Relaxed structures: WMo15

One point defect at a time was put into WMo15: Mo vacancy (site 1 of 7); H interstitial. The perfect cell has 32 atoms. Its lattice was held, and the atoms relaxed.

WMo15 (Cmmm), relaxed in r2SCAN:
{"group": "Cmmm", "cell": {"a": 6.308, "b": 8.919, "c": 8.916}, "sites": [["Mo", "2b", 0, 0.5, 0], ["Mo", "2c", 0, 0.5, 0.5], ["Mo", "2d", 0, 0, 0.5], ["Mo", "4e", 0.25, 0.25, 0], ["Mo", "4f", 0.25, 0.25, 0.5], ["Mo", "8n", 0, 0.2496, 0.2501], ["Mo", "8o", 0.2498, 0.5, 0.2501], ["W", "2a", 0, 0, 0]]}

WMo15 (Cmmm), relaxed in PBEsol:
{"group": "Cmmm", "cell": {"a": 6.272, "b": 8.842, "c": 8.868}, "sites": [["Mo", "2b", 0, 0.5, 0], ["Mo", "2c", 0, 0.5, 0.5], ["Mo", "2d", 0, 0, 0.5], ["Mo", "4e", 0.25, 0.25, 0], ["Mo", "4f", 0.25, 0.25, 0.5], ["Mo", "8n", 0, 0.2497, 0.2502], ["Mo", "8o", 0.2498, 0.5, 0.2502], ["W", "2a", 0, 0, 0]]}

A neutral Mo vacancy (site 1 of 7) in WMo15 (Cmmm), 32-atom cell, relaxed in r2SCAN:
{"group": "Immm", "cell": {"a": 6.308, "b": 8.919, "c": 17.831}, "sites": [["Mo", "2d", 0, 0.5, 0], ["Mo", "4i", 0, 0, 0.2492], ["Mo", "4j", 0, 0.5, 0.2502], ["Mo", "8k", 0.25, 0.25, 0.25], ["Mo", "8l", 0, 0.2496, 0.1241], ["Mo", "8l", 0, 0.2519, 0.3762], ["Mo", "8m", 0.2488, 0.5, 0.3757], ["Mo", "8m", 0.2492, 0.5, 0.1253], ["Mo", "8n", 0.2478, 0.2514, 0.5], ["W", "2a", 0, 0, 0], ["W", "2c", 0, 0, 0.5]]}

A neutral Mo vacancy (site 1 of 7) in WMo15 (Cmmm), 32-atom cell, relaxed in PBEsol:
{"group": "Immm", "cell": {"a": 6.272, "b": 8.842, "c": 17.736}, "sites": [["Mo", "2d", 0, 0.5, 0], ["Mo", "4i", 0, 0, 0.249], ["Mo", "4j", 0, 0.5, 0.2503], ["Mo", "8k", 0.25, 0.25, 0.25], ["Mo", "8l", 0, 0.2496, 0.124], ["Mo", "8l", 0, 0.2518, 0.376], ["Mo", "8m", 0.2485, 0.5, 0.3758], ["Mo", "8m", 0.2493, 0.5, 0.1253], ["Mo", "8n", 0.2475, 0.2519, 0.5], ["W", "2a", 0, 0, 0], ["W", "2c", 0, 0, 0.5]]}

A neutral H interstitial in WMo15 (Cmmm), 32-atom cell, relaxed in r2SCAN:
33
Lattice="6.3084 0 0 0 -8.9191 0 -3.1542 4.4595 -8.9155" pbc="T T T"
Mo -1.528 -2.257 -8.891
Mo 1.528 -2.257 -8.891
W 0 0.007 -8.914
Mo 3.154 0.075 -8.893
Mo -1.573 2.238 -8.915
Mo 1.573 2.238 -8.915
Mo 0 4.446 -8.912
Mo -1.577 -4.464 -6.679
Mo 1.577 -4.464 -6.679
Mo 0 -2.23 -6.669
Mo 3.154 -2.233 -6.667
Mo -1.576 -0.002 -6.682
Mo 1.576 -0.002 -6.682
Mo 0 2.227 -6.685
Mo 3.154 2.242 -6.682
Mo 0 -4.457 -4.461
Mo 3.154 -4.459 -4.458
Mo -1.575 -2.232 -4.452
Mo 1.575 -2.232 -4.452
Mo 0 -0.006 -4.465
Mo 3.154 0.001 -4.459
Mo -1.581 2.227 -4.469
Mo 1.581 2.227 -4.469
Mo 0 -6.716 -2.302
Mo 3.154 -6.687 -2.24
Mo 1.584 -4.456 -2.234
Mo 4.724 -4.456 -2.234
Mo 0 -2.223 -2.238
Mo 3.154 -2.232 -2.232
Mo 1.581 -0.004 -2.231
Mo 4.727 -0.004 -2.231
H 0 -6.111 -0.573
W 0 -0.013 0

A neutral H interstitial in WMo15 (Cmmm), 32-atom cell, relaxed in PBEsol:
33
Lattice="6.272 0 0 0 -8.8422 0 -3.136 4.4211 -8.8682" pbc="T T T"
W 0 0.007 -8.866
Mo 0 4.405 -8.865
Mo -1.516 -2.237 -8.843
Mo 1.516 -2.237 -8.843
Mo 3.136 0.076 -8.844
Mo -1.568 -4.424 -6.643
Mo 1.568 -4.424 -6.643
Mo 0 -2.212 -6.629
Mo 3.136 -2.213 -6.632
Mo -1.567 -0.002 -6.646
Mo 1.567 -0.002 -6.646
Mo 0 2.207 -6.648
Mo 3.136 2.222 -6.647
Mo 0 -4.419 -4.436
Mo 3.136 -4.42 -4.435
Mo 1.566 -2.213 -4.427
Mo 4.706 -2.213 -4.427
Mo 0 -0.006 -4.439
Mo 3.136 0 -4.435
Mo -1.573 2.208 -4.448
Mo 1.573 2.208 -4.448
Mo 0 -6.659 -2.294
Mo 3.136 -6.631 -2.23
Mo 1.575 -4.418 -2.222
Mo 4.697 -4.418 -2.222
Mo 0 -2.205 -2.225
Mo 3.136 -2.213 -2.221
Mo 1.573 -0.004 -2.219
Mo 4.699 -0.004 -2.219
H 0 -6.062 -0.573
Mo 1.573 -2.2 0.001
Mo 4.699 -2.2 0.001
W 0 -0.011 0
